Relaxed crystal structures

Li4Cd5Bi5 (R3m), relaxed in r2SCAN+rVV10:
{"group": "R3m", "cell": {"a": 4.783, "c": 58.865}, "sites": [["Li", "3a", 0, 0, 0], ["Li", "3a", 0, 0, 0.1978], ["Li", "3a", 0, 0, 0.4005], ["Li", "3a", 0, 0, 0.5985], ["Cd", "3a", 0, 0, 0.1003], ["Cd", "3a", 0, 0, 0.2999], ["Cd", "3a", 0, 0, 0.4974], ["Cd", "3a", 0, 0, 0.7014], ["Cd", "3a", 0, 0, 0.8993], ["Bi", "3a", 0, 0, 0.1489], ["Bi", "3a", 0, 0, 0.3498], ["Bi", "3a", 0, 0, 0.5486], ["Bi", "3a", 0, 0, 0.7509], ["Bi", "3a", 0, 0, 0.9495]]}

K3Li9Bi4 (Pm-3m), relaxed in r2SCAN+rVV10:
{"group": "Pm-3m", "cell": {"a": 7.17}, "sites": [["Bi", "1a", 0, 0, 0], ["Bi", "3c", 0, 0.5, 0.5], ["K", "3d", 0.5, 0, 0], ["Li", "1b", 0.5, 0.5, 0.5], ["Li", "8g", 0.2559, 0.2559, 0.2559]]}

K4CdBi2 (R-3m), relaxed in r2SCAN+rVV10:
{"group": "R-3m", "cell": {"a": 6.085, "c": 30.013}, "sites": [["Cd", "3a", 0, 0, 0], ["Bi", "6c", 0, 0, 0.0908], ["K", "6c", 0, 0, 0.2087], ["K", "6c", 0, 0, 0.3863]]}
